Relaxed structures from a DFT study of these cases:
- the reaction O-H* + Hf(NMe2)4 → O-Hf(NMe2)3* + HNMe2 (Hf(NMe2)4 = tetrakis(dimethylamido)hafnium) at a full inhibitor layer of (dimethylamino)trimethylsilane (bound by SiMe3(NMe2) + H* → SiC3H9* + C2H7N; 2.7 per nm²), less one molecule per cell, on amorphous Al2O3 with 7.2 OH per nm²
- tetrakis(dimethylamido)hafnium adsorbed on a full inhibitor layer of (dimethylamino)trimethylsilane (bound by SiMe3(NMe2) + H* → SiC3H9* + C2H7N; 2.7 per nm²), less one molecule per cell, on amorphous Al2O3 with 7.2 OH per nm²
- the reaction O-[C3H9Si]* + Hf(NMe2)4 → O-Hf(NMe2)3* + [C3H9Si]NMe2 (Hf(NMe2)4 = tetrakis(dimethylamido)hafnium) at a full inhibitor layer of (dimethylamino)trimethylsilane (bound by SiMe3(NMe2) + H* → SiC3H9* + C2H7N; 2.7 per nm²), less one molecule per cell, on amorphous Al2O3 with 7.2 OH per nm²
- tetrakis(dimethylamido)hafnium adsorbed on a full inhibitor layer of (dimethylamino)trimethylsilane (bound by SiMe3(NMe2) + H* → SiC3H9* + C2H7N; 2.7 per nm²) on amorphous Al2O3 with 7.2 OH per nm²
- the reaction O-H* + Hf(NMe2)4 → O-Hf(NMe2)3* + HNMe2 (Hf(NMe2)4 = tetrakis(dimethylamido)hafnium) at a full inhibitor layer of (dimethylamino)trimethylsilane (bound by SiMe3(NMe2) + H* → SiC3H9* + C2H7N; 2.7 per nm²) on amorphous Al2O3 with 7.2 OH per nm²
- the reaction O-[C3H9Si]* + Hf(NMe2)4 → O-Hf(NMe2)3* + [C3H9Si]NMe2 (Hf(NMe2)4 = tetrakis(dimethylamido)hafnium) at a full inhibitor layer of (dimethylamino)trimethylsilane (bound by SiMe3(NMe2) + H* → SiC3H9* + C2H7N; 2.7 per nm²) on amorphous Al2O3 with 7.2 OH per nm²

They can include metastable forms and reference structures, such as a clean host or a free molecule. Learned potentials proposed many of the starting structures, and made any amorphous part.

A slab (Al36C9H38O61Si3), relaxed in r2SCAN+rVV10 with the first 52 atoms held:
147
Lattice="10.3634 0 0 -0.0736 10.699 0 0 0 27.5" pbc="T T F"
H 0.559 4.656 6
H 9.607 0.713 6.199
H 5.632 10.403 6.731
O 0.467 5.129 6.829
O 9.748 10.666 6.761
H 9.216 6.821 7.071
O 5.081 10.394 7.52
H 5.85 3.325 7.611
H 1.074 0.032 7.696
O 8.667 6.339 7.703
O 9.895 2.857 7.856
O 7.309 9.059 7.923
O 7.394 1.112 8.008
O 5.21 2.731 8.013
O 2.407 3.369 8.13
Al 9.449 4.684 8.081
Al 1.776 5.05 8.104
O 2.843 6.349 8.106
Al 8.641 10.293 8.097
O 1.708 0.529 8.281
Al 1.059 2.227 8.485
Al 5.694 1.061 8.626
O 7.882 4.029 8.639
O 9.609 8.793 8.656
Al 8.473 2.212 8.85
Al 5.698 9.097 8.78
Al 8.071 7.672 8.858
O 3.776 9.044 9.201
Al 3.864 3.176 9.336
O 0.419 4.942 9.326
O 9.387 0.712 9.424
Al 3.141 7.388 9.432
O 4.031 1.361 9.509
O 6.329 7.542 9.528
Al 2.936 10.63 9.5
O 5.972 10.427 9.972
Al 6.879 4.149 10.114
O 0.801 2.328 10.245
O 5.134 4.168 10.174
Al 10.305 8.272 10.16
O 1.593 7.613 10.329
O 9.011 7.104 10.36
O 7.605 2.534 10.503
O 2.728 4.054 10.619
Al 0.226 0.58 10.739
O 4.096 6.629 10.674
Al 0.954 4.024 10.781
O 1.936 10.629 10.955
O 7.274 5.504 11.122
Al 5.875 6.843 11.183
O 9.971 9.604 11.252
Al 4.009 4.947 11.604
Al 5.878 10.123 11.642
Al 8.892 5.923 11.705
O 10.066 4.548 11.959
Al 8.006 1.815 12.091
Al 1.993 7.287 12.084
O 9.727 1.315 12.202
O 6.368 8.451 12.186
O 4.376 10.533 12.506
O 6.872 0.555 12.579
O 2.469 5.655 12.551
O 5.237 5.967 12.613
O 0.284 7.448 12.684
Al 2.538 10.392 12.7
O 4.497 3.594 12.799
Al 10.087 9.146 12.903
O 2.745 8.531 13.089
O 7.611 3.116 13.181
O 2.29 1.439 13.298
O 8.628 5.93 13.513
O 0.879 10.238 13.537
Al 0.358 1.221 13.723
Al 3.5 2.55 13.783
Al 6.013 3.332 13.807
Al 9.698 4.343 13.835
Al 7.068 8.515 13.861
Al 5.329 0.229 14.045
O 8.817 8.622 13.969
Al 2.258 5.405 14.282
Al 5.148 6.142 14.316
O 0.215 2.88 14.389
O 5.045 1.909 14.495
O 0.556 5.525 14.539
Al 9.963 7.055 14.459
H 1.609 3.345 14.801
O 2.571 3.724 14.764
O 6.505 7.146 14.783
O 6.583 9.981 14.779
O 9.385 0.834 14.931
O 6.041 4.717 14.922
O 3.507 6.545 14.853
O 3.819 10.023 14.922
Al 2.857 8.324 14.972
Al 7.652 5.626 15.099
O 1.007 8.043 15.216
O 8.649 4.159 15.359
Al 7.987 10.665 15.682
Al 9.213 2.505 15.783
O 8.859 6.765 15.944
H 3.765 10.225 15.869
H 0.891 8.198 16.163
H 2.313 1.551 16.346
O 7.568 1.62 16.273
H 8.53 7.603 16.321
O 3.065 8.419 16.73
H 1.187 5.074 16.842
O 8.312 9.482 16.894
H 7.023 1.85 17.027
H 5.902 6.891 17.117
H 3.457 2.461 17.342
O 10.077 2.46 17.271
C 2.523 1.892 17.365
H 4.555 5.765 17.38
H 0.653 10.406 17.541
H 5.813 9.703 17.608
C 5.087 6.624 17.795
C 1.362 4.731 17.863
H 2.68 0.996 17.971
Si 1.068 2.892 18.046
Si 3.964 8.108 18.046
H 0.86 8.729 18.078
H 2.371 5.021 18.167
C 0.384 9.683 18.316
C 5.052 9.593 18.386
Si 8.895 9.552 18.436
H 4.467 10.516 18.44
H 0.654 5.276 18.496
H 5.537 6.311 18.741
H 8.78 7.097 18.751
H 8.741 1.261 18.906
H 7.228 0.417 19.311
C 8.317 0.352 19.339
C 8.426 7.97 19.306
H 5.576 9.487 19.339
H 0.832 10.021 19.252
H 2.114 7.101 19.407
H 7.345 7.874 19.425
C 2.942 7.791 19.581
C 0.921 2.529 19.873
H 2.529 8.712 19.994
H 0.771 1.467 20.071
H 0.079 3.071 20.311
H 3.583 7.347 20.349
H 8.876 7.93 20.302
H 8.616 0.319 20.391
H 1.827 2.842 20.401

A slab (Al36C17H62HfN4O61Si3), relaxed in r2SCAN+rVV10 with the first 52 atoms held:
184
Lattice="10.3634 0 0 -0.0736 10.699 0 0 0 32.5" pbc="T T F"
H 0.559 4.656 6
H 9.607 0.713 6.199
H 5.632 10.403 6.731
O 0.467 5.129 6.829
O 9.748 10.666 6.761
H 9.216 6.821 7.071
O 5.081 10.394 7.52
H 5.85 3.325 7.611
H 1.074 0.032 7.696
O 8.667 6.339 7.703
O 9.895 2.857 7.856
O 7.309 9.059 7.923
O 7.394 1.112 8.008
O 5.21 2.731 8.013
O 2.407 3.369 8.13
Al 9.449 4.684 8.081
Al 1.776 5.05 8.104
O 2.843 6.349 8.106
Al 8.641 10.293 8.097
O 1.708 0.529 8.281
Al 1.059 2.227 8.485
Al 5.694 1.061 8.626
O 7.882 4.029 8.639
O 9.609 8.793 8.656
Al 8.473 2.212 8.85
Al 5.698 9.097 8.78
Al 8.071 7.672 8.858
O 3.776 9.044 9.201
Al 3.864 3.176 9.336
O 0.419 4.942 9.326
O 9.387 0.712 9.424
Al 3.141 7.388 9.432
O 4.031 1.361 9.509
O 6.329 7.542 9.528
Al 2.936 10.63 9.5
O 5.972 10.427 9.972
Al 6.879 4.149 10.114
O 0.801 2.328 10.245
O 5.134 4.168 10.174
Al 10.305 8.272 10.16
O 1.593 7.613 10.329
O 9.011 7.104 10.36
O 7.605 2.534 10.503
O 2.728 4.054 10.619
Al 0.226 0.58 10.739
O 4.096 6.629 10.674
Al 0.954 4.024 10.781
O 1.936 10.629 10.955
O 7.274 5.504 11.122
Al 5.875 6.843 11.183
O 9.971 9.604 11.252
Al 4.009 4.947 11.604
Al 5.874 10.126 11.64
Al 8.896 5.917 11.712
O 10.062 4.53 11.965
Al 8.015 1.822 12.094
Al 1.986 7.281 12.075
O 9.729 1.302 12.242
O 6.368 8.461 12.192
O 2.463 5.656 12.538
O 4.373 10.535 12.506
O 6.858 0.575 12.575
O 5.235 5.964 12.608
O 0.272 7.428 12.669
Al 2.529 10.385 12.689
O 4.543 3.573 12.751
Al 10.091 9.135 12.901
O 2.73 8.532 13.073
O 7.649 3.127 13.197
O 2.292 1.413 13.281
O 8.615 5.907 13.522
O 0.872 10.225 13.556
Al 3.515 2.532 13.701
Al 0.353 1.206 13.787
Al 6.031 3.331 13.798
Al 9.66 4.301 13.857
Al 7.076 8.526 13.87
Al 5.361 0.228 14.032
O 8.822 8.611 13.961
Al 2.236 5.393 14.266
Al 5.144 6.148 14.304
Al 9.949 7.032 14.443
O 5.05 1.906 14.476
O 0.227 2.874 14.453
O 0.536 5.5 14.548
O 2.559 3.697 14.627
H 1.574 3.312 14.695
O 3.497 6.539 14.828
O 6.496 7.152 14.772
O 6.633 10.012 14.782
O 6.029 4.716 14.919
Al 2.844 8.306 14.949
O 3.912 9.93 14.922
O 9.461 0.847 15.095
Al 7.64 5.628 15.118
O 0.998 8.011 15.192
O 8.641 4.16 15.408
Al 8.001 10.689 15.749
H 2.985 1.329 15.937
O 8.837 6.786 15.929
H 3.896 10.112 15.873
Al 9.251 2.551 15.977
H 0.925 8.076 16.154
O 7.587 1.637 16.346
H 8.522 7.627 16.313
H 1.347 1.57 16.592
H 3.486 4.713 16.64
O 2.984 8.374 16.724
C 2.386 1.375 16.846
H 1.736 4.576 16.908
H 5.266 2.805 17.009
O 8.234 9.465 16.953
H 6.999 1.877 17.068
H 4.956 6.026 17.111
H 6.193 7.301 17.198
H 2.424 0.383 17.298
C 2.716 4.457 17.364
H -0.019 5.427 17.419
O 10.014 2.676 17.544
H 5.694 9.957 17.479
C 5.315 6.876 17.689
Si 3.042 2.731 17.943
C 4.899 2.642 18.028
Si 4.013 8.189 17.965
H 1.11 6.629 18.057
H 0.588 8.826 18.056
H 4.18 10.642 18.102
H 6.843 4.328 18.22
H 2.792 5.161 18.19
C 4.886 9.821 18.204
H 8.346 5.211 18.333
C 0.213 6.033 18.295
H 0.462 10.565 18.307
H 5.316 1.719 18.427
H 9.752 6.743 18.413
H 5.252 3.469 18.64
Si 8.613 9.583 18.554
H 5.63 6.489 18.657
C 0.109 9.594 18.664
H 8.449 1.351 18.812
C 7.586 4.709 18.934
H 6.948 0.527 19.17
H 7.993 7.222 19.18
H 5.319 9.902 19.201
C 8.029 0.458 19.277
Hf 10.145 3.244 19.449
H 2.198 0.431 19.513
N 0.39 5.217 19.481
H 7.081 5.478 19.539
N 2.335 2.553 19.564
H 2.689 6.818 19.592
C 3.185 7.789 19.589
C 7.863 8.224 19.579
H 6.793 8.388 19.718
H 0.462 9.448 19.686
N 8.162 3.698 19.78
H 2.452 8.541 19.883
C 2.624 1.221 20.128
H 3.706 1.052 20.217
H 2.725 4.549 20.173
H 8.24 0.504 20.345
H 6.356 2.722 20.334
H 3.96 7.761 20.362
C 2.863 3.534 20.536
H 0.736 7.03 20.51
H 8.331 8.246 20.568
H 3.924 3.354 20.748
C 0.313 6.036 20.683
C 7.225 3.234 20.771
H 0.076 0.21 21.012
H 9.637 6.181 21.019
H 2.193 1.156 21.124
N 10.208 2.277 21.309
H 7.704 2.527 21.445
H 6.83 4.07 21.375
H 2.307 3.429 21.472
H 0.873 5.593 21.51
C 10.247 0.927 21.809
H 9.709 4.177 22.09
H 9.295 0.643 22.293
C 9.984 3.177 22.428
H 0.663 0.786 22.578
H 9.159 2.827 23.07
H 0.508 3.269 23.078

A slab (Al36C12H47HfN3O61Si2), relaxed in r2SCAN+rVV10 with the first 52 atoms held:
162
Lattice="10.3634 0 0 -0.0736 10.699 0 0 0 32.5" pbc="T T F"
H 0.559 4.656 6
H 9.607 0.713 6.199
H 5.632 10.403 6.731
O 0.467 5.129 6.829
O 9.748 10.666 6.761
H 9.216 6.821 7.071
O 5.081 10.394 7.52
H 5.85 3.325 7.611
H 1.074 0.032 7.696
O 8.667 6.339 7.703
O 9.895 2.857 7.856
O 7.309 9.059 7.923
O 7.394 1.112 8.008
O 5.21 2.731 8.013
O 2.407 3.369 8.13
Al 9.449 4.684 8.081
Al 1.776 5.05 8.104
O 2.843 6.349 8.106
Al 8.641 10.293 8.097
O 1.708 0.529 8.281
Al 1.059 2.227 8.485
Al 5.694 1.061 8.626
O 7.882 4.029 8.639
O 9.609 8.793 8.656
Al 8.473 2.212 8.85
Al 5.698 9.097 8.78
Al 8.071 7.672 8.858
O 3.776 9.044 9.201
Al 3.864 3.176 9.336
O 0.419 4.942 9.326
O 9.387 0.712 9.424
Al 3.141 7.388 9.432
O 4.031 1.361 9.509
O 6.329 7.542 9.528
Al 2.936 10.63 9.5
O 5.972 10.427 9.972
Al 6.879 4.149 10.114
O 0.801 2.328 10.245
O 5.134 4.168 10.174
Al 10.305 8.272 10.16
O 1.593 7.613 10.329
O 9.011 7.104 10.36
O 7.605 2.534 10.503
O 2.728 4.054 10.619
Al 0.226 0.58 10.739
O 4.096 6.629 10.674
Al 0.954 4.024 10.781
O 1.936 10.629 10.955
O 7.274 5.504 11.122
Al 5.875 6.843 11.183
O 9.971 9.604 11.252
Al 4.009 4.947 11.604
Al 5.882 10.118 11.635
Al 8.891 5.923 11.704
O 10.065 4.547 11.958
Al 8.003 1.82 12.093
Al 1.996 7.278 12.083
O 9.723 1.311 12.208
O 6.372 8.451 12.186
O 4.379 10.544 12.475
O 6.863 0.559 12.584
O 2.477 5.651 12.57
O 5.241 5.97 12.616
O 0.285 7.446 12.68
Al 2.547 10.398 12.701
O 4.493 3.602 12.803
Al 10.095 9.147 12.902
O 2.748 8.53 13.074
O 7.602 3.121 13.177
O 2.285 1.45 13.29
O 8.625 5.933 13.51
O 0.886 10.239 13.538
Al 0.364 1.223 13.726
Al 3.495 2.556 13.783
Al 6.009 3.344 13.811
Al 9.698 4.342 13.835
Al 7.071 8.513 13.862
Al 5.35 0.249 14.008
O 8.819 8.626 13.963
Al 2.259 5.407 14.308
Al 5.146 6.152 14.318
O 0.21 2.881 14.393
Al 9.962 7.051 14.448
O 5.044 1.916 14.493
O 0.553 5.521 14.534
H 1.619 3.345 14.847
O 2.579 3.717 14.796
O 6.505 7.15 14.791
O 6.578 9.979 14.774
O 6.034 4.725 14.934
O 3.511 6.565 14.862
O 3.798 10.066 14.852
O 9.405 0.833 14.953
Al 2.855 8.346 14.951
Al 7.651 5.632 15.1
O 1.011 8.03 15.205
O 8.641 4.16 15.355
Al 7.992 10.657 15.67
Al 9.229 2.511 15.792
H 3.709 10.324 15.78
O 8.863 6.764 15.938
H 0.896 8.18 16.154
O 7.564 1.611 16.251
H 8.543 7.602 16.326
O 3.053 8.507 16.701
H 6.924 1.86 16.92
H 2.36 5.332 16.92
O 8.343 9.463 16.868
H 0.592 5.376 17.098
H 0.563 0.298 17.246
O 10.067 2.552 17.301
H 6.145 7.771 17.257
H 5.459 10.592 17.268
C 1.537 5.527 17.631
H 1.172 9.428 17.723
H 3.931 0.502 17.763
H 5.043 6.494 17.816
H 1.606 6.594 17.889
H 7.53 3.858 17.966
C 5.404 7.508 18.016
Si 3.979 8.715 18.016
C 0.484 10.223 18.015
C 4.651 10.48 17.997
Si 9.12 9.604 18.32
H 9.647 7.162 18.517
H 3.737 4.42 18.735
N 1.637 4.663 18.783
H 7.166 5.356 18.828
H 0.88 10.673 18.927
H 5.125 0.069 18.972
H 8.173 1.078 19.008
Hf 0.103 3.328 19.018
C 7.465 4.305 18.962
H 5.905 7.493 18.987
C 9.179 7.931 19.137
C 8.252 0.073 19.433
C 2.932 4.745 19.418
H 8.173 7.583 19.384
H 6.648 3.808 19.51
H 2.591 1.722 19.597
N 8.728 4.187 19.65
H 2.275 7.723 19.579
C 3.016 8.523 19.612
H 7.169 10.399 19.621
H 3.18 5.767 19.731
H 2.49 9.442 19.864
H 9.747 7.989 20.07
H 2.969 4.112 20.305
H 8.757 0.167 20.396
H 3.704 8.302 20.433
C 2.087 1.565 20.557
N 0.759 2.135 20.556
H 2.067 0.482 20.749
C 8.702 4.827 20.949
H 8.43 5.889 20.882
H 2.724 2.01 21.339
H 9.685 4.774 21.429
H 7.98 4.342 21.624
C 0.079 1.854 21.801
H 9.428 2.254 21.791
H 0.009 0.77 21.986
H 0.61 2.288 22.663

A slab (Al36C14H54HfN4O61Si2), relaxed in r2SCAN+rVV10 with the first 52 atoms held:
172
Lattice="10.3634 0 0 -0.0736 10.699 0 0 0 30" pbc="T T F"
H 0.559 4.656 6
H 9.607 0.713 6.199
H 5.632 10.403 6.731
O 0.467 5.129 6.829
O 9.748 10.666 6.761
H 9.216 6.821 7.071
O 5.081 10.394 7.52
H 5.85 3.325 7.611
H 1.074 0.032 7.696
O 8.667 6.339 7.703
O 9.895 2.857 7.856
O 7.309 9.059 7.923
O 7.394 1.112 8.008
O 5.21 2.731 8.013
O 2.407 3.369 8.13
Al 9.449 4.684 8.081
Al 1.776 5.05 8.104
O 2.843 6.349 8.106
Al 8.641 10.293 8.097
O 1.708 0.529 8.281
Al 1.059 2.227 8.485
Al 5.694 1.061 8.626
O 7.882 4.029 8.639
O 9.609 8.793 8.656
Al 8.473 2.212 8.85
Al 5.698 9.097 8.78
Al 8.071 7.672 8.858
O 3.776 9.044 9.201
Al 3.864 3.176 9.336
O 0.419 4.942 9.326
O 9.387 0.712 9.424
Al 3.141 7.388 9.432
O 4.031 1.361 9.509
O 6.329 7.542 9.528
Al 2.936 10.63 9.5
O 5.972 10.427 9.972
Al 6.879 4.149 10.114
O 0.801 2.328 10.245
O 5.134 4.168 10.174
Al 10.305 8.272 10.16
O 1.593 7.613 10.329
O 9.011 7.104 10.36
O 7.605 2.534 10.503
O 2.728 4.054 10.619
Al 0.226 0.58 10.739
O 4.096 6.629 10.674
Al 0.954 4.024 10.781
O 1.936 10.629 10.955
O 7.274 5.504 11.122
Al 5.875 6.843 11.183
O 9.971 9.604 11.252
Al 4.009 4.947 11.604
Al 5.875 10.128 11.645
Al 8.891 5.925 11.701
O 10.064 4.551 11.951
Al 8.008 1.814 12.093
Al 1.999 7.28 12.082
O 9.729 1.31 12.21
O 6.367 8.459 12.191
O 4.382 10.546 12.519
O 6.879 0.549 12.589
O 2.476 5.649 12.562
O 5.238 5.966 12.609
O 0.291 7.448 12.674
Al 2.545 10.398 12.692
O 4.494 3.597 12.811
Al 10.101 9.147 12.901
O 2.757 8.53 13.075
O 7.608 3.118 13.177
O 2.299 1.441 13.305
O 8.631 5.938 13.505
O 0.891 10.24 13.53
Al 0.373 1.225 13.729
Al 3.507 2.546 13.801
Al 6.016 3.337 13.812
Al 9.7 4.35 13.825
Al 7.082 8.532 13.863
O 8.83 8.627 13.964
Al 5.353 0.226 14.064
Al 2.259 5.389 14.296
Al 5.153 6.146 14.308
O 0.216 2.892 14.368
Al 9.968 7.057 14.443
O 5.058 1.91 14.509
O 0.558 5.526 14.528
H 1.616 3.337 14.841
O 2.578 3.708 14.804
O 6.514 7.152 14.763
O 6.625 9.994 14.811
O 6.044 4.726 14.926
O 3.511 6.532 14.862
Al 2.869 8.322 14.947
O 3.879 9.991 14.938
O 9.436 0.846 14.975
Al 7.655 5.641 15.094
O 1.011 8.043 15.191
O 8.648 4.173 15.349
Al 8.036 10.669 15.719
Al 9.249 2.533 15.785
O 8.869 6.773 15.933
H 3.913 10.059 15.909
H 0.886 8.248 16.127
O 7.617 1.627 16.302
H 8.565 7.608 16.337
O 3.108 8.479 16.702
H 5.335 6.882 16.847
O 8.442 9.504 16.928
H 7.006 1.885 16.994
H 0.471 5.715 17.096
O 10.157 2.62 17.246
H 1.993 4.809 17.208
H 3.197 7.697 17.252
H 5.228 10.019 17.643
H 0.699 0.431 17.681
H 1.25 9.469 17.747
C 1.112 5.139 17.766
H 6.746 6.273 17.763
C 5.855 6.928 17.81
H 4.158 4.91 17.876
H 6.228 7.958 17.9
H 3.852 0.292 17.99
C 0.579 10.185 18.23
Si 0.182 3.655 18.436
Si 9.172 9.628 18.41
C 4.751 10.66 18.39
H 5.45 0.864 18.515
H 8.327 4.753 18.59
H 1.457 5.793 18.573
H 9.572 7.177 18.62
C 4.602 5.175 18.848
N 4.979 6.568 18.898
H 8.339 1.157 18.972
H 5.475 4.516 18.992
H 2.194 2.424 19.192
C 9.106 7.956 19.228
H 1 10.371 19.224
C 8.996 4.258 19.301
C 8.33 0.177 19.455
H 8.081 7.648 19.453
H 3.87 4.949 19.625
N 4.603 9.959 19.641
H 7.221 10.574 19.637
C 1.286 2.795 19.676
H 8.447 3.436 19.767
H 1.95 8.153 19.873
H 0.784 1.942 20.139
H 9.23 4.986 20.082
H 9.641 7.992 20.181
Hf 4.789 8.028 20.305
H 8.816 0.291 20.429
H 3.184 0.571 20.402
H 1.588 3.48 20.474
C 4.157 0.14 20.676
H 1.285 6.795 20.791
H 4.844 0.977 20.881
C 1.882 7.716 20.877
H 6.44 5.781 21.345
N 3.196 7.452 21.422
H 1.305 8.421 21.5
N 6.361 7.872 21.58
H 3.943 10.294 21.619
H 8.003 6.539 21.678
C 6.928 6.58 21.912
H 6.593 9.91 22.035
H 8.098 8.98 22.054
C 7.025 8.941 22.295
H 2.58 5.902 22.716
C 3.127 6.857 22.737
H 6.816 6.352 22.982
H 4.13 6.665 23.122
H 6.94 8.81 23.384
H 2.608 7.51 23.456

A slab (Al36C14H54HfN4O61Si2), relaxed in r2SCAN+rVV10 with the first 52 atoms held:
172
Lattice="10.3634 0 0 -0.0736 10.699 0 0 0 30" pbc="T T F"
H 0.559 4.656 6
H 9.607 0.713 6.199
H 5.632 10.403 6.731
O 0.467 5.129 6.829
O 9.748 10.666 6.761
H 9.216 6.821 7.071
O 5.081 10.394 7.52
H 5.85 3.325 7.611
H 1.074 0.032 7.696
O 8.667 6.339 7.703
O 9.895 2.857 7.856
O 7.309 9.059 7.923
O 7.394 1.112 8.008
O 5.21 2.731 8.013
O 2.407 3.369 8.13
Al 9.449 4.684 8.081
Al 1.776 5.05 8.104
O 2.843 6.349 8.106
Al 8.641 10.293 8.097
O 1.708 0.529 8.281
Al 1.059 2.227 8.485
Al 5.694 1.061 8.626
O 7.882 4.029 8.639
O 9.609 8.793 8.656
Al 8.473 2.212 8.85
Al 5.698 9.097 8.78
Al 8.071 7.672 8.858
O 3.776 9.044 9.201
Al 3.864 3.176 9.336
O 0.419 4.942 9.326
O 9.387 0.712 9.424
Al 3.141 7.388 9.432
O 4.031 1.361 9.509
O 6.329 7.542 9.528
Al 2.936 10.63 9.5
O 5.972 10.427 9.972
Al 6.879 4.149 10.114
O 0.801 2.328 10.245
O 5.134 4.168 10.174
Al 10.305 8.272 10.16
O 1.593 7.613 10.329
O 9.011 7.104 10.36
O 7.605 2.534 10.503
O 2.728 4.054 10.619
Al 0.226 0.58 10.739
O 4.096 6.629 10.674
Al 0.954 4.024 10.781
O 1.936 10.629 10.955
O 7.274 5.504 11.122
Al 5.875 6.843 11.183
O 9.971 9.604 11.252
Al 4.009 4.947 11.604
Al 5.877 10.125 11.644
Al 8.891 5.927 11.705
O 10.063 4.551 11.952
Al 8.01 1.816 12.092
Al 1.995 7.276 12.08
O 9.729 1.309 12.209
O 6.37 8.458 12.195
O 4.381 10.545 12.514
O 6.873 0.557 12.584
O 2.475 5.647 12.56
O 5.237 5.971 12.614
O 0.284 7.439 12.67
Al 2.545 10.396 12.686
O 4.499 3.595 12.805
Al 10.1 9.141 12.901
O 2.752 8.53 13.07
O 7.617 3.12 13.179
O 2.303 1.436 13.306
O 8.625 5.932 13.512
O 0.892 10.237 13.526
Al 0.376 1.222 13.725
Al 3.513 2.544 13.793
Al 6.021 3.339 13.808
Al 9.692 4.345 13.827
Al 7.078 8.524 13.874
O 8.828 8.621 13.965
Al 5.36 0.229 14.052
Al 2.256 5.387 14.293
Al 5.152 6.149 14.316
O 0.219 2.889 14.363
Al 9.963 7.05 14.448
O 5.063 1.91 14.503
O 0.556 5.522 14.532
H 1.617 3.333 14.827
O 2.58 3.705 14.792
O 6.508 7.154 14.79
O 6.631 10 14.802
O 6.044 4.723 14.924
O 3.503 6.537 14.861
Al 2.864 8.327 14.938
O 3.897 9.979 14.935
O 9.446 0.838 14.975
Al 7.654 5.634 15.11
O 1.003 8.048 15.182
O 8.652 4.162 15.361
Al 8.044 10.661 15.71
Al 9.272 2.526 15.793
O 8.873 6.766 15.941
H 3.947 10.031 15.905
H 0.854 8.323 16.096
O 7.645 1.617 16.323
H 8.559 7.604 16.333
O 3.091 8.494 16.699
O 8.419 9.464 16.898
H 7.05 1.878 17.026
H 5.059 6.445 16.971
O 10.222 2.596 17.228
H 2.174 4.754 17.153
H 0.663 5.689 17.177
H 3.099 7.685 17.215
H 6.711 6.266 17.606
H 5.864 7.819 17.742
H 0.692 0.194 17.796
C 1.325 5.057 17.774
C 5.726 6.736 17.796
H 1.093 9.196 17.978
H 4.295 4.549 18.301
Si 0.407 3.551 18.421
Si 9.006 9.567 18.44
C 0.456 9.986 18.386
H 1.723 5.645 18.609
H 8.615 4.702 18.835
H 9.217 7.111 18.774
H 8.41 1.199 18.931
H 2.376 2.116 18.901
H 3.607 9.345 18.911
H 5.933 4.339 18.96
H 4.699 0.068 19.126
C 4.983 4.883 19.092
N 5.193 6.319 19.062
H 7.085 0.061 19.284
C 8.165 0.22 19.348
C 8.74 7.939 19.305
H 7.678 7.701 19.418
H 0.825 10.19 19.395
C 1.589 2.582 19.5
C 9.333 4.159 19.459
C 4.005 10.032 19.667
H 8.803 3.334 19.941
H 1.076 1.787 20.046
H 4.554 4.565 20.049
H 3.159 10.587 20.098
H 2.072 3.234 20.233
H 9.662 4.845 20.245
H 9.171 7.975 20.309
H 1.844 8.22 20.31
H 8.43 0.235 20.409
H 0.904 6.741 20.533
N 4.77 9.334 20.68
Hf 4.699 7.303 20.787
H 7.291 5.49 21.032
C 1.628 7.414 21.018
H 5.986 0.32 21.258
N 2.834 6.715 21.399
C 5.273 10.239 21.692
H 1.85 4.893 21.838
H 1.116 7.866 21.884
C 7.128 5.763 22.075
H 4.527 0.051 22.221
N 5.975 6.625 22.199
C 2.544 5.616 22.293
H 8.043 6.256 22.436
H 5.87 9.699 22.431
H 3.459 5.08 22.56
H 7.008 4.837 22.658
H 2.075 5.961 23.228
C 5.708 7.004 23.571
H 4.802 7.617 23.638
H 6.535 7.585 24.006
H 5.551 6.123 24.212
